Relaxed surfaces of WTiO4 (Cmcm)

Miller indices refer to the conventional cell with roughly a = 5.8 Å, b = 13.6 Å, c = 6.5 Å. A slab's termination, or an adsorbate's site, needn't be the most stable one. Unless it was free, the lattice is the bulk crystal's, which may come from another functional.

A (001) slab (64 O, 16 Ti and 16 W atoms), relaxed in r2SCAN+rVV10:
96
Lattice="7.3794 0 0 -2.8697 10.6196 0 0 0 27.1853" pbc="T T F"
O 2.93 2.592 7.342
O 4.071 5.278 7.342
O 5.186 7.902 7.342
O -1.054 10.588 7.341
Ti 2.212 1.348 8.443
Ti 3.646 3.873 8.391
Ti 4.467 6.659 8.444
Ti -1.478 9.183 8.39
O 1.747 4.679 8.53
O 4 9.99 8.528
O 4.111 0.541 8.586
O 0.391 2.121 8.561
O 5.467 3.099 8.563
O -1.015 5.853 8.588
O 2.645 7.432 8.559
O 0.343 8.41 8.564
W 5.984 1.11 8.869
W -0.121 4.11 8.867
W 0.859 6.419 8.867
W 2.133 9.419 8.869
O 5.186 7.953 9.95
O -1.089 10.551 9.949
O 2.933 2.641 9.95
O 4.036 5.242 9.95
O 6.045 1.208 10.681
O -0.15 3.998 10.679
O 0.921 6.517 10.679
O 2.105 9.308 10.681
W 3.022 2.776 11.822
W 4.002 5.084 11.822
W -2.103 8.087 11.821
W -1.123 10.393 11.821
O 3.612 0.753 11.932
O 1.163 1.794 11.881
O 4.941 3.324 11.873
O -1.512 6.064 11.932
O 3.417 7.104 11.881
O -0.185 8.633 11.872
Ti -0.58 2.536 12.038
O 2.086 4.535 11.987
Ti 1.673 7.842 12.039
O 4.34 9.846 11.987
Ti 5.355 0.014 12.246
Ti 0.23 5.324 12.242
O 6.103 1.368 13.362
O -0.223 3.843 13.364
O 0.98 6.678 13.364
O 2.03 9.154 13.363
O 1.844 0.044 13.824
O 2.894 2.52 13.823
O 4.097 5.355 13.823
O 5.15 7.829 13.824
Ti 3.645 3.874 14.944
Ti -1.481 9.184 14.941
Ti 2.201 1.355 15.148
Ti 4.454 6.662 15.148
O 1.788 4.663 15.2
O 4.044 9.972 15.199
O 4.059 0.565 15.315
O 0.457 2.093 15.306
O 5.387 3.133 15.254
O -1.066 5.874 15.314
O 2.712 7.404 15.306
O 0.262 8.445 15.255
W 5.977 1.111 15.365
W -0.127 4.114 15.365
W 0.852 6.422 15.365
W 2.128 9.424 15.365
O 2.954 2.681 16.507
O 4.024 5.2 16.507
O 5.209 7.99 16.506
O -1.101 10.509 16.506
O 6.067 1.244 17.237
O -0.162 3.955 17.236
O 0.941 6.557 17.236
O 2.094 9.266 17.237
W 3.015 2.779 18.319
W 3.996 5.087 18.32
W -2.11 8.088 18.318
W -1.128 10.398 18.318
O 3.531 0.788 18.623
O 1.229 1.766 18.627
O 4.889 3.345 18.6
O -1.593 6.099 18.623
O 3.484 7.076 18.626
O -0.236 8.656 18.601
Ti -0.593 2.54 18.743
O 2.128 4.519 18.657
Ti 1.663 7.85 18.743
O 4.384 9.827 18.66
Ti 5.352 0.016 18.797
Ti 0.228 5.325 18.796
O 6.068 1.296 19.845
O -0.196 3.92 19.844
O 0.944 6.606 19.845
O 2.058 9.23 19.845

A (021) slab (48 O, 12 Ti and 12 W atoms), relaxed in r2SCAN+rVV10:
72
Lattice="5.7687 0 0 -2.8844 9.4246 0 0 0 31.0221" pbc="T T F"
O 0.777 0.605 7.075
O 3.662 0.787 7.209
W 2.157 0.413 8.417
W 5.167 0.413 8.417
O -2.107 8.615 9.125
O 0.777 8.714 9.154
O 2.209 1.868 9.585
O 5.115 1.868 9.585
O -0.655 6.355 9.788
O 2.211 6.355 9.788
Ti 0.779 7.214 10.496
Ti -2.106 6.988 10.673
Ti 3.662 2.303 10.919
Ti 0.777 2.651 10.902
O -0.788 3.542 11.51
O 2.343 3.542 11.51
O -0.703 8.239 11.559
O 2.258 8.239 11.56
O 0.777 1.193 12.017
O 0.778 5.956 12.026
O 3.662 0.983 12.144
O 3.662 5.797 12.166
W -0.473 4.801 13.033
W 2.028 4.801 13.033
W -0.858 9.381 13.062
W 2.413 9.381 13.062
O 3.662 3.822 13.894
O 0.777 3.55 13.983
O 0.777 8.447 13.976
O -2.107 8.235 14.062
O 2.339 1.359 14.436
O 4.984 1.36 14.435
O -0.594 6.034 14.506
O 2.149 6.034 14.506
Ti 0.777 2.056 15.296
Ti 3.661 2.5 15.281
Ti 3.662 6.754 15.497
Ti 0.777 7.198 15.482
O -0.594 3.221 16.271
O 2.148 3.22 16.271
O -0.785 7.895 16.342
O 2.339 7.895 16.342
O 3.662 1.02 16.716
O 0.777 0.807 16.802
O 0.777 5.704 16.796
O 3.661 5.433 16.885
W -0.473 4.453 17.746
W 2.028 4.453 17.746
W -0.471 9.298 17.716
W 2.026 9.298 17.716
O 3.661 3.456 18.612
O -2.107 8.271 18.633
O 0.777 3.297 18.752
O 0.777 8.061 18.761
O 2.258 1.015 19.219
O 5.066 1.014 19.219
O -0.789 5.711 19.269
O 2.343 5.711 19.269
Ti 0.777 6.603 19.875
Ti -2.107 6.951 19.859
Ti 3.66 2.266 20.106
Ti 0.775 2.041 20.283
O -0.656 2.901 20.988
O 2.21 2.901 20.988
O -0.654 7.387 21.191
O 2.209 7.387 21.191
O 0.778 0.545 21.627
O 3.662 0.641 21.655
W -0.603 8.842 22.36
W 2.158 8.842 22.36
O -2.107 8.468 23.57
O 0.778 8.645 23.7

A (010) slab (32 O, 8 Ti and 8 W atoms), relaxed in r2SCAN+rVV10 with the first 20 atoms held:
48
Lattice="5.7687 0 0 0 6.5335 0 0 0 28.0383" pbc="T T F"
Ti 2.884 4.9 12.104
W 1.25 1.633 12.347
W 4.518 1.633 12.347
O 1.461 3.578 12.305
O 4.308 3.578 12.305
O 1.461 6.223 12.305
O 4.308 6.223 12.305
Ti 0 4.9 12.461
O 2.884 1.633 13.657
O 0 1.633 13.876
O 2.884 4.9 14.162
O 0 4.9 14.382
Ti 2.884 1.633 15.577
O 1.424 0.311 15.733
O 4.345 0.311 15.733
O 1.424 2.956 15.733
O 4.345 2.956 15.733
W 1.634 4.9 15.691
W 4.135 4.9 15.691
Ti 0 1.633 15.934
O 0 4.9 7.342
O 2.884 4.9 7.646
O 1.464 0.34 8.807
O 4.305 0.34 8.807
O 1.464 2.927 8.807
O 4.305 2.927 8.807
W 1.305 4.9 8.79
W 4.464 4.9 8.79
Ti 0 1.633 8.97
Ti 2.884 1.633 9.194
O 2.884 4.9 10.18
O 0 4.9 10.325
O 0 1.633 10.78
O 2.884 1.633 11.021
O 0 4.9 17.017
O 2.884 4.9 17.259
O 2.884 1.633 17.714
O 0 1.633 17.859
Ti 0 4.9 18.844
Ti 2.884 4.9 19.069
W 1.58 1.633 19.249
W 4.189 1.633 19.249
O 1.421 3.607 19.232
O 4.348 3.607 19.232
O 1.421 6.193 19.232
O 4.348 6.193 19.232
O 0 1.633 20.393
O 2.884 1.633 20.696

A (131) slab (64 O, 16 Ti and 16 W atoms), relaxed in r2SCAN+rVV10 with the first 36 atoms held:
96
Lattice="8.7158 0 0 -2.9885 9.3921 0 0 0 27.0517" pbc="T T F"
O -1.764 8.771 11.3
O -1.74 6.068 11.444
W 2.052 1.148 11.693
O 3.133 2.941 11.712
O 3.109 5.803 11.721
Ti 5.043 6.081 11.721
Ti 5.582 0.325 12.203
O 7.516 0.602 12.203
O 7.491 3.465 12.213
W -0.143 5.258 12.231
O 3.649 0.337 12.481
O 0.685 7.027 12.624
Ti 3.133 4.329 13.038
O 5.092 4.594 12.987
O 5.043 7.455 13.033
W -2.592 9.245 13.049
O 1.175 4.291 13.305
O 1.224 1.606 13.427
O 5.582 1.813 13.625
O 2.643 8.52 13.747
W 6.41 3.566 14.003
O -1.224 5.356 14.019
Ti 0.685 8.482 14.014
O -1.273 8.217 14.064
O 3.133 5.784 14.427
O 3.158 3.082 14.571
O -0.709 2.817 14.849
Ti 1.224 3.094 14.848
W 3.961 7.553 14.821
O 5.043 9.346 14.839
O 3.673 0.478 15.34
Ti -1.224 6.73 15.331
O 0.709 7.008 15.331
W 4.755 2.271 15.358
O 5.558 6.743 15.608
O 5.582 4.04 15.752
O 4.579 4.903 7.263
O 4.571 8.161 7.254
O 1.149 4.567 7.521
O 0.478 1.833 7.83
W 8.674 0.019 8.077
Ti 2.905 4.872 8.089
O -1.284 8.676 8.111
O 5.035 2.348 8.246
O 2.13 8.822 8.169
W 5.708 4.181 8.596
O 6.647 5.941 8.712
Ti 0.63 3.394 8.812
Ti 0.475 8.968 8.839
O 2.689 6.37 9.113
W 3.717 8.217 9.087
O 2.533 3.41 9.193
O 7.437 3.352 9.254
O 7.435 0.623 9.442
Ti -1.864 7.378 9.728
O 3.193 0.988 9.926
W 4.233 2.823 9.931
O 0.152 7.493 9.873
O 4.871 7.301 10.271
O 5.044 4.622 10.38
O 0.652 4.801 10.439
O 0.663 2.047 10.639
Ti 7.497 2.193 10.836
O 2.504 8.368 10.826
W 1.522 6.497 10.902
O 5.572 1.83 10.96
O 1.234 1.589 16.092
W 2.296 6.314 16.149
Ti 8.026 1.226 16.215
O 1.314 4.443 16.225
O 6.143 1.372 16.412
O 3.167 8.01 16.613
O -1.225 8.189 16.671
O -1.053 5.51 16.781
W 2.573 0.596 17.121
O 3.614 2.431 17.125
O 3.666 5.318 17.178
Ti 5.683 5.433 17.324
O -0.628 2.796 17.61
O 8.085 0.067 17.798
O 4.274 0.009 17.858
O 1.129 6.441 17.939
W 0.101 4.594 17.964
Ti 6.176 0.025 18.24
Ti 3.343 3.843 18.213
O 5.887 6.87 18.339
W -1.889 8.63 18.456
O 1.771 1.071 18.806
O 1.689 3.989 18.882
O 5.102 4.135 18.941
W 6.849 3.4 18.975
Ti 0.914 7.939 18.962
O 6.329 1.586 19.221
O 2.669 8.244 19.531
O -0.752 4.65 19.797
O -0.761 7.908 19.789
